Relaxed surfaces of MgB2C2 (Cmce)

Miller indices refer to the conventional cell with roughly a = 10.9 Å, b = 9.4 Å, c = 7.4 Å. A slab's termination, or an adsorbate's site, needn't be the most stable one. Unless it was free, the lattice is the bulk crystal's, which may come from another functional.

A (001) slab (32 B, 32 C and 16 Mg atoms), relaxed in r2SCAN with the first 36 atoms held:
80
Lattice="7.1989 0 0 -1.0243 7.1257 0 0 0 29.2267" pbc="T T F"
C 3.033 1.431 12.525
B 2.542 2.933 12.529
C 0.985 3.205 12.525
C 3.578 4.129 12.574
B 2.033 0.224 12.681
B 4.561 1.11 12.72
B -0.068 2.044 12.681
C 5.595 2.303 12.72
B 0.45 4.673 12.72
C 1.484 5.866 12.72
B 5.121 3.787 12.759
B 3.02 5.607 12.759
C 0.491 0.566 12.866
C 6.12 4.994 12.915
B 5.629 6.496 12.912
C 4.073 6.768 12.915
Mg 1.722 1.988 14.494
Mg 5.947 1.085 14.573
Mg 0.228 6.041 14.573
Mg 4.452 5.138 14.653
C 2.102 0.357 16.232
B 0.545 0.629 16.235
C 0.055 2.131 16.232
C 5.684 6.56 16.281
C 4.691 1.26 16.427
B 3.155 1.518 16.388
B 5.725 2.453 16.427
B 1.054 3.339 16.388
C 0.579 4.823 16.427
B 1.613 6.015 16.427
B 6.242 5.081 16.466
B 4.141 6.902 16.466
C 2.597 2.997 16.573
C 5.189 3.92 16.622
B 3.633 4.192 16.618
C 3.142 5.694 16.622
Mg 6.098 1.019 7.274
Mg 0.141 6.181 7.274
C 2.111 0.366 8.861
B 0.572 0.66 8.851
C 4.677 1.27 8.898
B 3.134 1.556 8.899
C 0.062 2.142 8.861
B 1.094 3.323 8.899
C 0.591 4.81 8.898
C 5.691 6.568 8.859
B 5.74 2.478 9.007
B 6.235 5.07 9.005
B 1.636 6.034 9.007
B 4.131 6.892 9.005
C 2.616 3.019 9.194
B 3.662 4.226 9.164
C 5.202 3.925 9.255
C 3.144 5.707 9.255
Mg 1.393 1.608 10.775
Mg 4.329 2.485 10.833
Mg 1.844 4.639 10.833
Mg 4.807 5.547 10.925
Mg 1.366 1.576 18.213
Mg 4.349 2.473 18.296
Mg 1.829 4.657 18.296
Mg 4.831 5.575 18.357
C 3.091 1.479 20.042
B 2.593 2.992 20.007
C 1.024 3.27 20.042
C 3.62 4.177 19.969
B 2.076 0.251 20.1
B -0.047 2.091 20.1
C 5.642 2.353 20.113
B 5.189 3.83 20.118
B 3.052 5.681 20.118
C 1.527 5.919 20.113
C 0.532 0.614 20.188
B 4.646 1.176 20.225
B 0.503 4.766 20.225
C 6.169 5.053 20.292
B 5.696 6.573 20.307
C 4.124 6.825 20.292
Mg 1.597 1.843 21.684
Mg 4.529 5.227 21.772

A (001) slab (32 B, 32 C and 16 Mg atoms), relaxed in r2SCAN:
80
Lattice="7.1989 0 0 -1.0243 7.1257 0 0 0 29.3065" pbc="T T F"
Mg 1.659 1.869 7.337
Mg 6.057 0.803 7.362
C 0.012 2.099 8.887
C 2.064 0.327 8.973
B 0.513 0.553 8.981
C 4.649 1.227 9.008
B 5.669 2.432 9.013
B 1.008 3.325 9.035
B 1.547 5.968 9.027
B 3.111 1.478 9.052
C 0.523 4.794 9.058
B 6.195 5.053 9.073
C 5.64 6.537 9.056
B 4.087 6.839 9.14
C 2.566 2.983 9.189
B 3.608 4.186 9.187
C 5.152 3.892 9.254
C 3.078 5.665 9.279
Mg 1.372 1.565 10.881
Mg 4.345 2.488 10.912
Mg 1.817 4.661 10.917
Mg 4.814 5.527 10.989
C 3.04 1.427 12.599
B 2.551 2.931 12.607
C 0.994 3.201 12.612
C 3.585 4.123 12.661
B 2.042 0.219 12.768
B 4.57 1.105 12.78
B -0.059 2.04 12.76
C 5.603 2.298 12.782
B 5.127 3.783 12.831
B 0.458 4.669 12.807
B 3.028 5.601 12.834
C 1.491 5.861 12.81
C 0.498 0.562 12.954
C 6.127 4.989 12.994
B 5.635 6.49 12.983
C 4.081 6.763 12.98
Mg 5.948 1.079 14.647
Mg 1.722 1.995 14.579
Mg 4.453 5.13 14.727
Mg 0.227 6.047 14.66
C 2.094 0.363 16.326
B 0.539 0.636 16.323
C 0.048 2.137 16.313
C 5.676 6.564 16.352
C 4.683 1.265 16.497
B 3.147 1.524 16.473
B 5.716 2.456 16.5
B 1.048 3.343 16.476
C 0.572 4.828 16.525
B 6.234 5.086 16.546
B 1.604 6.021 16.526
B 4.133 6.906 16.538
C 2.59 3.002 16.646
C 5.181 3.924 16.694
B 3.624 4.195 16.7
C 3.134 5.699 16.708
Mg 1.361 1.599 18.317
Mg 4.358 2.465 18.39
Mg 1.829 4.638 18.394
Mg 4.803 5.561 18.426
C 3.097 1.46 20.028
B 2.567 2.939 20.119
C 1.022 3.233 20.053
C 3.609 4.143 20.117
B 2.088 0.287 20.167
B -0.02 2.072 20.234
C 5.651 2.331 20.248
C 0.534 0.589 20.251
B 4.628 1.158 20.279
B 5.167 3.8 20.271
B 0.505 4.694 20.294
B 3.064 5.647 20.255
C 1.526 5.899 20.299
B 5.661 6.573 20.326
C 4.111 6.798 20.333
C 6.163 5.027 20.42
Mg 0.117 6.322 21.945
Mg 4.516 5.257 21.969

A (112) slab (64 B, 64 C and 32 Mg atoms), relaxed in r2SCAN:
160
Lattice="7.1989 0 0 2.0485 16.0643 0 0 0 27.4896" pbc="T T F"
B 1.841 1.9 7.378
B 1.844 9.779 7.479
C 3.054 10.486 7.495
C 3.064 1.183 7.61
B 4.473 0.996 7.709
C 0.532 2.278 7.786
B 4.127 9.427 8.019
B 7.233 0.703 8.055
Mg 5.433 5.32 8.071
C 8.17 8.807 8.146
C 5.626 9.819 8.11
C 5.717 0.468 8.159
Mg 4.436 11.868 8.15
B 6.64 8.623 8.311
Mg 1.104 4.239 8.392
B 4.614 15.841 8.368
C 3.095 15.718 8.549
B 2.042 7.709 8.657
C 3.562 8.108 8.783
Mg 7.171 11.016 8.933
B 7.201 15.207 8.893
C 6.14 7.253 9.01
C 5.673 14.931 9.026
Mg 6.002 2.383 9.249
C 1.553 6.329 9.236
B 4.582 7.021 9.224
B 2.565 14.42 9.209
B 7.214 6.153 9.415
C 8.234 14.248 9.577
Mg 2.488 9.941 9.677
B 5.125 13.659 9.724
Mg 1.723 1.51 9.763
B 2.58 5.273 9.839
C 3.588 13.34 9.776
C 4.109 5.636 9.865
C 6.664 4.75 10.021
Mg 5.252 9.134 10.135
B 7.709 12.94 10.223
B 5.111 4.492 10.309
C 6.157 12.647 10.394
C 2.054 3.929 10.465
B 3.095 12.071 10.519
B 0.504 3.683 10.609
C 1.529 11.822 10.767
C 4.65 3.168 10.969
Mg 2.824 7.295 10.96
B 5.611 11.297 11.005
B 3.111 2.962 11.112
C 4.083 10.959 11.076
Mg 6.515 14.987 11.16
C 7.215 2.37 11.314
B 8.186 10.456 11.413
Mg 5.852 6.503 11.455
C 6.655 10.233 11.545
Mg 2.316 14.197 11.479
B 5.688 2.133 11.557
B 3.593 9.621 11.772
C 2.042 9.382 11.885
B 1.014 1.366 12.004
C 2.564 1.743 11.986
C 4.636 8.544 12.284
B 6.187 8.929 12.28
C 5.155 0.912 12.392
B 3.604 0.671 12.523
Mg 6.99 12.265 12.549
C 0.549 0.043 12.672
B 1.508 8.14 12.677
Mg 1.366 3.707 12.796
B 8.26 15.878 12.786
Mg 2.751 11.429 12.943
C 7.175 7.922 12.962
B 4.07 7.297 13.093
Mg 4.326 2.928 13.229
C 2.534 7.061 13.188
B 3.632 15.047 13.208
C 5.162 15.411 13.218
C 7.704 14.481 13.299
B 6.16 14.268 13.626
B 6.677 6.588 13.657
C 3.099 13.665 13.726
C 5.124 6.341 13.764
B 8.745 13.418 13.833
B 2.063 5.738 13.863
C 7.718 5.525 14.191
Mg 1.849 1.014 14.26
C 3.061 4.595 14.272
B 4.591 4.96 14.281
C 5.689 12.945 14.301
B 4.153 12.709 14.397
Mg 5.472 8.578 14.547
C 8.248 12.084 14.527
Mg 4.808 0.235 14.694
B 7.162 4.128 14.703
C 5.625 3.899 14.817
B 6.715 11.866 14.813
Mg 1.233 7.741 14.941
B 2.571 3.271 14.966
C 1.02 3.03 15.098
B 2.036 11.077 15.209
C 3.587 11.462 15.206
C 3.611 2.199 15.503
B 5.161 2.576 15.485
C 6.181 10.625 15.605
B 4.63 10.385 15.718
B 0.486 1.81 15.933
C 1.568 9.773 15.945
Mg 5.907 5.81 16.01
Mg 2.372 13.503 16.035
B 7.237 9.55 16.076
C 6.158 1.572 16.175
Mg 1.709 5.019 16.33
B 3.063 0.98 16.378
C 4.14 9.047 16.413
C 1.525 0.774 16.521
B 2.613 8.71 16.485
Mg 5.399 12.712 16.529
C 6.694 8.185 16.723
B 5.671 0.259 16.881
C 4.121 0.013 17.025
B 5.128 7.936 16.971
C 2.066 7.359 17.096
B 3.112 15.514 17.181
B 7.713 7.067 17.267
Mg 2.972 10.872 17.354
C 8.758 15.256 17.468
C 4.115 14.371 17.625
Mg 4.452 2.432 17.727
C 4.635 6.667 17.714
B 5.643 14.734 17.65
B 3.098 6.347 17.765
Mg 5.735 10.066 17.813
C 7.188 5.758 17.912
B 8.209 13.854 18.075
Mg 7.372 1.559 18.24
B 5.658 5.587 18.28
B 3.642 12.986 18.266
C 6.671 13.677 18.254
C 2.55 5.075 18.464
C 2.083 12.754 18.48
B 1.022 4.799 18.597
Mg 8.251 8.991 18.557
C 4.661 11.898 18.707
B 6.181 12.297 18.833
C 5.128 4.288 18.94
B 3.609 4.165 19.122
Mg 7.119 15.768 19.098
B 1.583 11.384 19.178
C 0.457 3.475 19.33
Mg 3.787 8.138 19.34
C 7.252 11.2 19.343
B 6.14 3.239 19.434
C 2.597 10.187 19.38
Mg 2.791 14.686 19.418
B 4.096 10.58 19.471
C 5.643 1.664 19.703
B 1.701 2.946 19.781
C 3.11 2.759 19.88
C 5.169 9.52 19.995
B 6.379 10.227 20.01
B 4.333 2.042 20.111
